Relaxed structures from a DFT study of an adatom of Cu on free-standing monolayer 1T-PtSe2

They can include metastable forms and reference structures, such as a clean host or a free molecule. Learned potentials proposed many of the starting structures, and made any amorphous part.

A slab (CuPt25Se50, charge +2, net moment 1 μB), relaxed in r2SCAN+rVV10:
76
Lattice="18.4222 0 0 -9.2111 15.9541 0 0 0 19" pbc="T T F"
Se 5.513 1.049 7.599
Se 9.211 1.049 7.58
Se 12.908 1.049 7.61
Se 1.876 1.085 7.562
Se 16.547 1.083 7.574
Se -0.004 4.245 7.625
Se 14.755 4.25 7.608
Se 3.663 4.255 7.602
Se 7.364 4.253 7.554
Se 11.06 4.251 7.558
Se -1.835 7.445 7.607
Se 1.828 7.448 7.613
Se 5.51 7.455 7.584
Se 9.211 7.452 7.555
Se 12.908 7.453 7.576
Se -3.68 10.645 7.604
Se 0.001 10.637 7.611
Se 3.677 10.648 7.614
Se 7.358 10.655 7.605
Se 11.057 10.656 7.601
Se -5.536 13.831 7.621
Se -1.847 13.817 7.607
Se 1.847 13.821 7.611
Se 5.535 13.836 7.627
Se 9.21 13.789 7.565
Pt 0.007 -0.001 8.804
Pt 3.699 0.02 8.942
Pt 11.052 0.001 8.927
Pt 1.867 3.192 8.944
Pt 5.539 3.197 8.899
Pt 9.214 3.192 8.885
Pt 12.886 3.197 8.91
Pt -3.684 6.384 8.922
Pt -0.001 6.378 8.947
Pt 3.684 6.385 8.926
Pt 7.372 6.381 8.885
Pt 11.057 6.382 8.885
Pt -5.523 9.572 8.917
Pt -1.837 9.573 8.934
Pt 1.843 9.575 8.942
Pt 5.526 9.572 8.929
Pt 9.213 9.561 8.903
Pt 7.383 12.744 8.946
Pt 11.044 12.743 8.945
Pt -3.684 12.764 8.942
Pt 0.004 12.762 8.937
Pt 3.69 12.769 8.949
Pt -1.839 15.952 8.919
Pt 14.729 0.022 8.952
Pt 16.558 3.19 8.951
Se 7.382 2.14 10.227
Se 11.046 2.142 10.235
Se 5.549 5.318 10.229
Se 9.218 5.318 10.208
Se 12.884 5.322 10.233
Se -3.687 8.507 10.249
Se 7.383 8.493 10.231
Se 11.054 8.496 10.228
Se 0.01 2.104 10.268
Se 3.716 2.142 10.262
Se 14.714 2.144 10.273
Se -1.85 5.32 10.274
Se 1.856 5.32 10.272
Se 0.004 8.507 10.269
Se 3.696 8.504 10.259
Se -5.524 11.689 10.268
Se -1.837 11.699 10.265
Se 1.851 11.703 10.272
Se 5.536 11.691 10.275
Se 9.216 11.668 10.265
Se -7.376 14.9 10.269
Se -3.672 14.897 10.268
Se 0.003 14.899 10.253
Se 3.683 14.901 10.276
Se 7.399 14.901 10.267
Cu 0.019 -0.001 11.446

A slab (CuPt25Se50, charge +1), relaxed in r2SCAN+rVV10:
76
Lattice="18.4222 0 0 -9.2111 15.9541 0 0 0 19" pbc="T T F"
Se 1.833 1.051 7.615
Se 5.528 1.052 7.597
Se 9.224 1.051 7.615
Se 12.862 1.084 7.573
Se 16.616 1.084 7.573
Se 14.739 4.248 7.632
Se -0.015 4.251 7.615
Se 3.681 4.251 7.578
Se 7.375 4.251 7.578
Se 11.072 4.251 7.616
Se -1.849 7.446 7.624
Se 12.905 7.446 7.624
Se 1.834 7.451 7.597
Se 5.528 7.451 7.578
Se 9.223 7.451 7.597
Se -3.683 10.636 7.63
Se -0.003 10.643 7.623
Se 11.06 10.642 7.623
Se 3.68 10.652 7.614
Se 7.376 10.652 7.614
Se -5.528 13.82 7.623
Se -1.837 13.82 7.623
Se 1.85 13.831 7.631
Se 5.528 13.787 7.572
Se 9.207 13.83 7.631
Pt 14.739 0 8.806
Pt 3.688 0.001 8.933
Pt 7.369 0.001 8.933
Pt 1.852 3.195 8.918
Pt 5.528 3.192 8.906
Pt 9.205 3.195 8.918
Pt 0.003 6.382 8.934
Pt 3.687 6.381 8.905
Pt 7.37 6.381 8.905
Pt 11.053 6.382 8.934
Pt -5.525 9.573 8.95
Pt -1.841 9.573 8.95
Pt 1.844 9.571 8.933
Pt 5.528 9.563 8.917
Pt 9.213 9.571 8.933
Pt 3.697 12.744 8.95
Pt -3.683 12.763 8.95
Pt 0.013 0.019 8.95
Pt 11.044 0.019 8.951
Pt -1.819 3.191 8.951
Pt 12.875 3.191 8.951
Pt -3.683 6.379 8.955
Pt 7.36 12.744 8.95
Pt -7.369 12.764 8.953
Pt 0.004 12.764 8.954
Se 3.693 2.139 10.242
Se 7.363 2.139 10.242
Se 1.858 5.318 10.243
Se 5.528 5.318 10.226
Se 9.198 5.318 10.243
Se 3.693 8.497 10.242
Se 7.363 8.497 10.242
Se 0.023 2.139 10.271
Se 11.033 2.14 10.271
Se 14.739 2.106 10.267
Se -1.831 5.318 10.276
Se 12.887 5.318 10.276
Se -3.683 8.507 10.276
Se 0.011 8.504 10.261
Se 11.045 8.504 10.261
Se -5.527 11.701 10.275
Se -1.839 11.701 10.275
Se 1.848 11.691 10.275
Se 5.528 11.675 10.27
Se 9.208 11.691 10.275
Se -7.362 14.899 10.275
Se -3.683 14.901 10.261
Se -0.004 14.899 10.275
Se 3.704 14.9 10.266
Se 7.353 14.9 10.266
Cu 14.739 -0.001 11.428

A slab (CuPt25Se50, charge +1), relaxed in r2SCAN+rVV10:
76
Lattice="18.4222 0 0 -9.2111 15.9541 0 0 0 19" pbc="T T F"
Se 9.212 1.06 7.538
Se 7.366 4.257 7.538
Se 11.058 4.257 7.538
Se 9.212 13.828 7.542
Se 5.502 1.05 7.574
Se 12.922 1.05 7.574
Se 1.849 1.064 7.575
Se 16.575 1.064 7.575
Se 0.001 4.253 7.572
Se 3.677 4.255 7.559
Se 14.747 4.256 7.56
Se -1.84 7.447 7.569
Se 1.841 7.447 7.568
Se 5.523 7.452 7.558
Se 9.212 7.475 7.574
Se 12.902 7.452 7.56
Se -3.685 10.638 7.572
Se 0.001 10.634 7.568
Se 3.687 10.638 7.57
Se 7.373 10.632 7.574
Se 11.051 10.632 7.575
Se -5.523 13.833 7.575
Se -1.845 13.82 7.559
Se 1.846 13.82 7.558
Se 5.525 13.833 7.574
Pt 0.001 0.007 8.882
Pt 3.704 0.011 8.919
Pt 7.372 0.003 8.872
Pt 11.052 0.003 8.871
Pt 14.72 0.011 8.919
Pt -1.844 3.194 8.897
Pt 1.846 3.194 8.897
Pt 5.53 3.192 8.872
Pt 9.212 3.191 8.86
Pt 12.894 3.192 8.872
Pt -3.683 6.382 8.888
Pt 0.001 6.383 8.894
Pt 3.685 6.382 8.886
Pt 7.371 6.379 8.871
Pt 11.053 6.379 8.872
Pt -5.525 9.569 8.896
Pt -1.841 9.573 8.894
Pt 1.842 9.573 8.893
Pt 5.526 9.569 8.895
Pt 9.212 9.552 8.918
Pt -7.362 12.76 8.882
Pt -3.68 12.765 8.896
Pt 0.001 12.764 8.887
Pt 3.681 12.765 8.895
Pt 7.364 12.76 8.881
Se 0.001 2.127 10.221
Se 3.697 2.144 10.226
Se 7.378 2.132 10.195
Se 11.046 2.132 10.195
Se 14.727 2.144 10.226
Se -1.845 5.32 10.218
Se 1.847 5.32 10.217
Se 5.538 5.313 10.194
Se 9.212 5.309 10.195
Se 12.886 5.313 10.195
Se -3.684 8.506 10.217
Se 0.001 8.51 10.218
Se 3.686 8.506 10.216
Se 7.362 8.491 10.224
Se 11.062 8.491 10.225
Se -5.526 11.7 10.22
Se -1.838 11.702 10.217
Se 1.84 11.702 10.216
Se 5.528 11.7 10.219
Se 9.212 11.747 10.244
Se -7.409 14.868 10.245
Se -3.664 14.893 10.226
Se 0.001 14.903 10.194
Se 3.665 14.893 10.225
Se 7.411 14.867 10.245
Cu 9.212 13.827 11.462

A slab (CuPt25Se50, net moment 1 μB), relaxed in r2SCAN+rVV10:
76
Lattice="18.4222 0 0 -9.2111 15.9541 0 0 0 19" pbc="T T F"
Se 12.699 1.178 7.658
Se 5.51 1.07 7.838
Se 9.179 1.067 7.81
Se 14.749 4.238 7.836
Se 7.337 4.274 7.82
Se 11.034 4.283 7.809
Se 9.199 7.459 7.838
Se 12.897 7.451 7.848
Se -1.845 13.825 7.849
Se 1.863 13.827 7.838
Se 1.801 1.041 7.915
Se 16.661 1.018 7.885
Se -0.002 4.24 7.88
Se 3.661 4.253 7.859
Se -1.837 7.44 7.855
Se 1.838 7.449 7.862
Se 5.517 7.468 7.859
Se -3.68 10.635 7.868
Se 0.008 10.637 7.856
Se 3.697 10.648 7.881
Se 7.369 10.685 7.915
Se 11.058 10.653 7.904
Se -5.538 13.816 7.904
Se 5.607 13.782 7.885
Se 9.219 13.824 8.003
Pt 14.651 0.052 8.909
Pt 11.025 0.035 9.122
Pt 9.188 3.206 9.124
Pt 12.853 3.199 9.121
Pt 7.36 0.006 9.159
Pt -1.829 3.17 9.186
Pt 1.836 3.187 9.209
Pt 5.515 3.197 9.166
Pt 0 6.377 9.187
Pt 3.679 6.386 9.182
Pt 7.359 6.391 9.166
Pt 11.045 6.389 9.159
Pt 14.739 6.37 9.166
Pt -5.515 9.566 9.197
Pt -1.834 9.569 9.182
Pt 1.847 9.577 9.187
Pt 5.528 9.581 9.21
Pt 9.218 9.569 9.205
Pt -3.672 12.759 9.197
Pt 0.012 12.77 9.168
Pt 3.71 12.764 9.187
Pt -5.519 15.952 9.205
Pt -7.347 12.752 9.274
Pt 7.4 12.754 9.333
Pt -9.187 15.935 9.333
Se 11.021 2.148 10.449
Se 14.705 2.079 10.427
Se 3.707 14.944 10.432
Se 3.695 2.132 10.517
Se 7.367 2.139 10.471
Se -1.851 5.31 10.502
Se 1.845 5.323 10.516
Se 5.524 5.321 10.497
Se 9.201 5.316 10.471
Se 12.888 5.308 10.482
Se -3.672 8.49 10.502
Se 0.005 8.507 10.507
Se 3.682 8.506 10.516
Se 7.371 8.499 10.517
Se 11.062 8.493 10.513
Se -1.819 11.7 10.503
Se 1.846 11.713 10.504
Se -3.665 14.893 10.514
Se 0.005 14.903 10.484
Se -0.006 2.15 10.567
Se 9.252 11.636 10.6
Se -5.482 11.675 10.551
Se 5.505 11.696 10.568
Se -7.292 14.888 10.6
Se 7.822 14.631 10.998
Cu 5.876 15.737 11.342

A slab (CuPt25Se50, net moment 1 μB), relaxed in r2SCAN+rVV10:
76
Lattice="18.4222 0 0 -9.2111 15.9541 0 0 0 19" pbc="T T F"
Se 5.55 1.079 7.537
Se 9.209 1.064 7.534
Se 12.869 1.08 7.533
Se 7.366 4.257 7.535
Se 11.053 4.257 7.533
Se 9.21 7.421 7.537
Se 1.832 1.052 7.61
Se 16.591 1.051 7.609
Se 0 4.252 7.584
Se 3.674 4.253 7.567
Se 14.748 4.253 7.566
Se -1.84 7.448 7.574
Se 1.839 7.448 7.574
Se 5.523 7.457 7.567
Se 12.898 7.457 7.566
Se -3.688 10.64 7.584
Se -0.001 10.634 7.574
Se 3.687 10.639 7.583
Se 7.375 10.653 7.609
Se 11.046 10.654 7.611
Se -5.544 13.826 7.611
Se -1.851 13.821 7.567
Se 1.849 13.82 7.565
Se 5.544 13.825 7.61
Se 9.21 13.829 7.625
Pt 3.711 0.016 8.911
Pt 7.37 0.004 8.873
Pt 11.051 0.005 8.87
Pt 14.71 0.017 8.907
Pt -1.844 3.193 8.91
Pt 1.844 3.193 8.911
Pt 5.53 3.192 8.873
Pt 9.21 3.192 8.857
Pt 12.891 3.192 8.87
Pt -3.686 6.383 8.891
Pt -0.001 6.383 8.901
Pt 3.684 6.382 8.891
Pt 7.37 6.379 8.872
Pt 11.051 6.38 8.872
Pt 9.211 9.543 8.912
Pt -5.527 9.572 8.911
Pt -1.843 9.573 8.902
Pt 1.841 9.574 8.901
Pt 5.527 9.572 8.91
Pt -3.683 12.766 8.912
Pt 0 12.765 8.89
Pt 3.682 12.765 8.91
Pt 0 0.006 8.952
Pt -7.366 12.763 8.952
Pt 7.364 12.761 8.952
Se 3.704 2.141 10.223
Se 7.376 2.133 10.19
Se 11.046 2.132 10.188
Se 14.717 2.14 10.22
Se -1.848 5.324 10.223
Se 1.847 5.324 10.224
Se 5.533 5.315 10.203
Se 9.211 5.311 10.19
Se 12.888 5.315 10.202
Se -3.683 8.504 10.224
Se 0 8.51 10.225
Se 3.682 8.503 10.223
Se 7.368 8.486 10.223
Se 11.054 8.486 10.223
Se -1.836 11.703 10.224
Se 1.835 11.703 10.223
Se -3.664 14.903 10.224
Se 0 14.9 10.202
Se 3.663 14.904 10.221
Se -0.001 2.145 10.251
Se -5.513 11.693 10.252
Se 5.512 11.693 10.251
Se 9.209 11.726 10.318
Se -7.392 14.879 10.32
Se 7.393 14.879 10.322
Cu 9.209 13.826 11.467

A slab (CuPt25Se50, net moment 1 μB), relaxed in r2SCAN+rVV10:
76
Lattice="18.4222 0 0 -9.2111 15.9541 0 0 0 19" pbc="T T F"
Se 7.379 4.261 7.548
Se 11.044 4.261 7.549
Se 9.212 7.435 7.548
Se 1.88 1.085 7.568
Se 5.534 1.059 7.575
Se 9.211 1.056 7.569
Se 12.889 1.06 7.575
Se 16.546 1.086 7.571
Se 0 4.242 7.62
Se 3.684 4.264 7.574
Se 14.738 4.265 7.575
Se -1.834 7.446 7.598
Se 1.834 7.446 7.597
Se 5.519 7.451 7.568
Se 12.904 7.451 7.569
Se -3.681 10.645 7.598
Se -0.001 10.638 7.601
Se 3.681 10.645 7.596
Se 7.361 10.634 7.573
Se 11.062 10.633 7.574
Se -5.539 13.835 7.622
Se -1.847 13.822 7.598
Se 1.846 13.822 7.597
Se 5.538 13.836 7.62
Se 9.213 13.788 7.57
Pt 0.002 0.002 8.804
Pt 3.704 0.027 8.931
Pt 7.37 0.002 8.908
Pt 11.053 0.002 8.907
Pt 14.719 0.026 8.93
Pt 1.873 3.196 8.929
Pt 5.532 3.195 8.888
Pt 9.211 3.193 8.88
Pt 12.891 3.195 8.889
Pt 16.549 3.196 8.931
Pt -3.685 6.384 8.908
Pt 0 6.38 8.93
Pt 3.686 6.384 8.906
Pt 7.37 6.383 8.879
Pt 11.053 6.383 8.88
Pt -5.527 9.573 8.907
Pt -1.842 9.574 8.923
Pt 1.842 9.574 8.921
Pt 5.527 9.573 8.905
Pt 9.211 9.568 8.887
Pt 7.382 12.736 8.927
Pt 11.041 12.735 8.931
Pt -3.687 12.767 8.931
Pt 0 12.765 8.923
Pt 3.687 12.766 8.929
Se 3.712 2.146 10.25
Se 7.375 2.139 10.214
Se 11.047 2.139 10.214
Se 5.538 5.32 10.213
Se 9.211 5.32 10.2
Se 12.884 5.319 10.214
Se -3.691 8.507 10.237
Se 0.001 8.51 10.248
Se 3.691 8.507 10.234
Se 7.374 8.5 10.213
Se 11.047 8.5 10.213
Se -1.842 11.701 10.249
Se 1.843 11.701 10.248
Se 5.528 11.689 10.25
Se 9.21 11.669 10.249
Se 0.001 14.899 10.237
Se 0.002 2.102 10.256
Se 14.711 2.145 10.251
Se -1.854 5.325 10.253
Se 1.854 5.325 10.251
Se -5.528 11.688 10.252
Se -7.392 14.907 10.261
Se -3.674 14.9 10.253
Se 3.674 14.899 10.252
Se 7.392 14.903 10.255
Cu 0 0.001 11.452

A slab (CuPt25Se50, net moment 1 μB), relaxed in r2SCAN+rVV10:
76
Lattice="18.4222 0 0 -9.2111 15.9541 0 0 0 19" pbc="T T F"
Se 16.375 1.171 7.657
Se 9.185 1.063 7.837
Se 12.854 1.061 7.808
Se 0.002 4.231 7.836
Se 11.012 4.267 7.819
Se 14.71 4.275 7.809
Se -1.851 7.444 7.848
Se 12.874 7.451 7.838
Se 1.83 13.818 7.848
Se 5.538 13.821 7.835
Se 1.912 1.01 7.885
Se 5.476 1.035 7.913
Se 3.672 4.233 7.879
Se 7.336 4.246 7.858
Se 1.837 7.433 7.855
Se 5.513 7.442 7.861
Se 9.192 7.461 7.859
Se -3.689 10.646 7.902
Se -0.006 10.628 7.867
Se 3.683 10.63 7.854
Se 7.372 10.64 7.879
Se 11.043 10.678 7.914
Se -1.863 13.809 7.902
Se 9.282 13.778 7.885
Se -5.529 13.817 8.002
Pt 18.324 0.046 8.91
Pt 14.701 0.028 9.119
Pt 12.862 3.199 9.124
Pt 16.527 3.192 9.12
Pt 11.035 -0.001 9.158
Pt 1.846 3.163 9.185
Pt 5.511 3.181 9.208
Pt 9.19 3.19 9.166
Pt -0.009 6.363 9.166
Pt 3.674 6.37 9.186
Pt 7.354 6.379 9.181
Pt 11.033 6.384 9.166
Pt 14.72 6.381 9.159
Pt -1.841 9.558 9.196
Pt 1.841 9.562 9.18
Pt 5.521 9.57 9.185
Pt 9.202 9.574 9.209
Pt 12.893 9.561 9.203
Pt 0.003 12.752 9.196
Pt 3.687 12.764 9.165
Pt 7.385 12.758 9.184
Pt -1.844 15.945 9.203
Pt -7.349 12.747 9.331
Pt -3.672 12.745 9.271
Pt -5.512 15.927 9.331
Se -0.043 2.077 10.432
Se 14.695 2.14 10.448
Se 7.383 14.938 10.429
Se 7.369 2.125 10.516
Se 11.042 2.132 10.471
Se -1.859 5.301 10.482
Se 1.824 5.303 10.501
Se 5.519 5.317 10.515
Se 9.199 5.314 10.496
Se 12.876 5.309 10.471
Se -3.686 8.486 10.512
Se 0.003 8.483 10.501
Se 3.68 8.5 10.505
Se 7.357 8.499 10.515
Se 11.046 8.493 10.516
Se -1.807 11.668 10.548
Se 1.856 11.694 10.501
Se 5.521 11.706 10.501
Se 0.01 14.886 10.512
Se 3.681 14.897 10.481
Se 3.668 2.143 10.566
Se -5.495 11.63 10.598
Se 9.179 11.689 10.566
Se -3.617 14.882 10.597
Se -6.925 14.623 10.995
Cu -8.857 15.75 11.343

A slab (CuPt25Se50, charge +1), relaxed in HSE06:
76
Lattice="18.4601 0 0 -9.23 15.9869 0 0 0 19" pbc="T T F"
Se 12.89 1.084 7.541
Se 16.647 1.084 7.541
Se 3.688 4.26 7.545
Se 7.39 4.26 7.545
Se 5.539 7.466 7.545
Se 5.538 13.818 7.54
Se 1.835 1.052 7.581
Se 5.539 1.054 7.565
Se 9.243 1.052 7.583
Se -0.017 4.26 7.581
Se 11.095 4.26 7.582
Se 14.768 4.259 7.596
Se -1.854 7.462 7.591
Se 1.837 7.466 7.563
Se 9.241 7.466 7.564
Se 12.931 7.462 7.592
Se -3.691 10.658 7.599
Se -0.005 10.664 7.591
Se 3.687 10.675 7.581
Se 7.391 10.675 7.582
Se 11.082 10.664 7.592
Se -5.54 13.847 7.592
Se -1.843 13.848 7.592
Se 1.85 13.858 7.597
Se 9.228 13.857 7.596
Pt 14.768 0 8.769
Pt 3.693 6.394 8.849
Pt 0.011 0.017 8.894
Pt 3.694 0.001 8.879
Pt 7.383 0.001 8.88
Pt 11.066 0.017 8.896
Pt -1.825 3.198 8.894
Pt 1.854 3.202 8.861
Pt 5.539 3.198 8.85
Pt 9.223 3.202 8.863
Pt 12.902 3.198 8.895
Pt -3.691 6.393 8.899
Pt 0.002 6.396 8.878
Pt 7.384 6.394 8.85
Pt 11.075 6.396 8.879
Pt -5.537 9.592 8.897
Pt -1.845 9.592 8.897
Pt 1.847 9.59 8.878
Pt 5.539 9.583 8.861
Pt 9.231 9.59 8.879
Pt -7.385 12.79 8.9
Pt -3.691 12.789 8.897
Pt 0.002 12.79 8.9
Pt 3.702 12.772 8.894
Pt 7.375 12.772 8.894
Se 5.538 5.329 10.148
Se 0.022 2.144 10.189
Se 3.699 2.144 10.164
Se 7.378 2.144 10.165
Se 11.055 2.144 10.191
Se 14.769 2.105 10.18
Se -1.835 5.328 10.197
Se 1.861 5.328 10.164
Se 9.216 5.329 10.165
Se 12.913 5.328 10.198
Se -3.691 8.524 10.201
Se 0.011 8.52 10.184
Se 3.7 8.514 10.164
Se 7.377 8.514 10.165
Se 11.067 8.521 10.185
Se -5.539 11.725 10.201
Se -1.843 11.725 10.201
Se 1.852 11.715 10.197
Se 5.539 11.699 10.189
Se 9.225 11.715 10.198
Se -7.379 14.93 10.197
Se -3.692 14.932 10.185
Se -0.004 14.93 10.199
Se 3.715 14.934 10.181
Se 7.362 14.934 10.18
Cu 14.768 -0.001 11.46

A slab (CuPt25Se50, charge +1), relaxed in HSE06:
76
Lattice="18.4601 0 0 -9.23 15.9869 0 0 0 19" pbc="T T F"
Se 5.51 1.05 7.545
Se 12.951 1.05 7.545
Se 1.858 1.069 7.531
Se 9.23 1.062 7.51
Se 16.603 1.069 7.531
Se 0 4.262 7.536
Se 3.686 4.265 7.528
Se 7.381 4.265 7.51
Se 11.08 4.265 7.51
Se 14.775 4.265 7.528
Se -1.844 7.461 7.537
Se 1.845 7.461 7.537
Se 5.534 7.465 7.528
Se 9.23 7.493 7.545
Se 12.927 7.465 7.528
Se 7.387 10.646 7.53
Se 11.074 10.646 7.531
Se -3.692 10.658 7.536
Se 0 10.656 7.537
Se 3.693 10.658 7.536
Se -1.847 13.849 7.527
Se 1.848 13.849 7.527
Se -5.529 13.864 7.531
Se 5.53 13.864 7.53
Se 9.231 13.855 7.483
Pt 0.001 0.005 8.806
Pt 7.386 0.002 8.821
Pt 11.075 0.002 8.821
Pt -1.848 3.2 8.837
Pt 1.849 3.2 8.837
Pt 5.541 3.198 8.821
Pt 9.23 3.197 8.811
Pt 12.92 3.198 8.821
Pt -3.691 6.395 8.834
Pt 0 6.395 8.839
Pt 3.692 6.395 8.834
Pt 7.385 6.392 8.821
Pt 11.076 6.392 8.821
Pt -5.537 9.588 8.838
Pt -1.845 9.592 8.839
Pt 1.846 9.592 8.839
Pt 5.538 9.588 8.837
Pt -7.38 12.787 8.806
Pt -3.688 12.791 8.837
Pt 0 12.789 8.834
Pt 3.689 12.791 8.837
Pt 7.381 12.787 8.806
Pt 3.707 0.009 8.863
Pt 14.754 0.008 8.863
Pt 9.23 9.575 8.863
Se 0.001 2.124 10.132
Se 3.702 2.146 10.147
Se 7.392 2.136 10.123
Se 11.069 2.136 10.123
Se 14.759 2.146 10.147
Se -1.848 5.329 10.14
Se 1.849 5.329 10.14
Se 5.549 5.323 10.121
Se 9.23 5.32 10.123
Se 12.912 5.323 10.121
Se -3.693 8.524 10.14
Se 0 8.526 10.142
Se 3.694 8.524 10.14
Se 7.377 8.511 10.147
Se 11.084 8.511 10.147
Se -5.544 11.728 10.132
Se -1.845 11.726 10.14
Se 1.846 11.726 10.14
Se 5.545 11.728 10.132
Se 9.23 11.783 10.141
Se -7.435 14.891 10.142
Se -3.674 14.922 10.147
Se 0 14.933 10.121
Se 3.676 14.922 10.147
Se 7.436 14.891 10.141
Cu 9.228 13.856 11.517

A slab (CuPt25Se50, net moment 1 μB), relaxed in HSE06:
76
Lattice="18.4601 0 0 -9.23 15.9869 0 0 0 19" pbc="T T F"
Se 12.732 1.176 7.626
Se 16.692 1.02 7.844
Se 5.524 1.071 7.791
Se 9.201 1.069 7.768
Se -0.003 4.248 7.832
Se 14.777 4.249 7.792
Se 3.67 4.261 7.811
Se 7.355 4.28 7.774
Se 11.059 4.287 7.768
Se -1.842 7.455 7.808
Se 1.842 7.463 7.813
Se 5.529 7.48 7.81
Se 9.219 7.47 7.791
Se 12.922 7.465 7.803
Se -3.689 10.656 7.82
Se 0.006 10.657 7.808
Se 3.703 10.668 7.832
Se 5.617 13.81 7.844
Se -1.85 13.853 7.803
Se 1.863 13.855 7.792
Se 1.808 1.045 7.863
Se 7.383 10.702 7.863
Se 11.081 10.673 7.854
Se -5.549 13.844 7.854
Se 9.238 13.851 7.948
Pt 14.694 0.043 8.884
Pt 7.375 0.005 9.093
Pt 11.046 0.033 9.059
Pt -1.835 3.178 9.118
Pt 1.841 3.195 9.138
Pt 5.527 3.203 9.097
Pt 9.206 3.211 9.061
Pt 12.879 3.207 9.059
Pt -0.001 6.39 9.117
Pt 3.687 6.398 9.111
Pt 7.374 6.402 9.097
Pt 11.068 6.401 9.093
Pt 14.768 6.384 9.1
Pt -5.528 9.585 9.127
Pt -1.839 9.588 9.112
Pt 1.849 9.595 9.116
Pt 5.538 9.598 9.138
Pt 9.236 9.587 9.133
Pt -3.681 12.785 9.127
Pt 0.01 12.795 9.099
Pt 3.715 12.79 9.118
Pt -5.53 15.984 9.133
Pt -7.363 12.777 9.199
Pt 7.416 12.774 9.256
Pt -9.201 15.967 9.256
Se 14.733 2.091 10.337
Se 3.709 14.972 10.338
Se 3.702 2.136 10.424
Se 7.381 2.142 10.383
Se 11.043 2.151 10.363
Se -1.854 5.323 10.412
Se 1.848 5.334 10.423
Se 5.535 5.331 10.405
Se 9.219 5.327 10.384
Se 12.915 5.322 10.396
Se -3.681 8.509 10.412
Se 0.004 8.524 10.415
Se 3.689 8.522 10.423
Se 7.386 8.516 10.424
Se 11.083 8.511 10.421
Se -1.825 11.723 10.412
Se 1.847 11.734 10.412
Se -3.675 14.923 10.421
Se 0.002 14.931 10.395
Se -0.004 2.154 10.471
Se -5.496 11.7 10.457
Se 5.517 11.716 10.471
Se 9.269 11.662 10.503
Se -7.312 14.919 10.503
Se 7.844 14.655 10.889
Cu 5.894 15.781 11.374

A slab (CuPt25Se50, net moment 1 μB), relaxed in HSE06:
76
Lattice="18.4601 0 0 -9.23 15.9869 0 0 0 19" pbc="T T F"
Se 1.841 1.056 7.545
Se 5.562 1.079 7.488
Se 9.231 1.066 7.488
Se 12.9 1.079 7.488
Se 16.62 1.057 7.545
Se 0 4.26 7.527
Se 3.684 4.261 7.515
Se 7.385 4.263 7.488
Se 11.076 4.263 7.488
Se 14.777 4.261 7.514
Se 9.23 7.434 7.489
Se -1.843 7.462 7.52
Se 1.844 7.462 7.52
Se 5.536 7.469 7.514
Se 12.925 7.469 7.514
Se -3.694 10.659 7.527
Se 0 10.655 7.52
Se 3.695 10.659 7.526
Se 7.39 10.667 7.544
Se 11.071 10.667 7.545
Se -1.851 13.849 7.514
Se 1.852 13.849 7.514
Se -5.549 13.855 7.545
Se 5.549 13.855 7.544
Se 9.231 13.855 7.541
Pt 3.716 0.013 8.833
Pt 7.387 0.003 8.802
Pt 11.075 0.003 8.802
Pt 14.745 0.013 8.833
Pt -1.848 3.198 8.831
Pt 1.848 3.198 8.831
Pt 5.542 3.198 8.802
Pt 9.231 3.197 8.792
Pt 12.919 3.198 8.802
Pt -3.692 6.395 8.817
Pt 0 6.395 8.825
Pt 3.693 6.395 8.817
Pt 7.386 6.392 8.803
Pt 11.075 6.392 8.802
Pt -5.538 9.59 8.831
Pt -1.845 9.592 8.825
Pt 1.846 9.592 8.824
Pt 5.539 9.59 8.831
Pt 9.23 9.565 8.833
Pt -3.69 12.791 8.831
Pt 0 12.79 8.816
Pt 3.691 12.791 8.83
Pt 0 0.001 8.852
Pt -7.383 12.789 8.852
Pt 7.383 12.789 8.852
Se 0 2.139 10.141
Se 3.709 2.143 10.125
Se 7.39 2.135 10.099
Se 11.071 2.135 10.099
Se 14.752 2.143 10.125
Se -1.849 5.332 10.125
Se 1.85 5.332 10.125
Se 5.544 5.326 10.109
Se 9.231 5.323 10.099
Se 12.917 5.326 10.109
Se -3.691 8.521 10.125
Se 0.001 8.526 10.127
Se 3.692 8.522 10.125
Se 7.383 8.506 10.125
Se 11.078 8.506 10.125
Se -5.531 11.72 10.141
Se -1.841 11.726 10.125
Se 1.842 11.725 10.125
Se 5.531 11.72 10.14
Se -3.673 14.93 10.125
Se 0.001 14.927 10.108
Se 3.674 14.93 10.124
Se 9.23 11.768 10.194
Se -7.423 14.898 10.194
Se 7.423 14.898 10.194
Cu 9.231 13.855 11.512
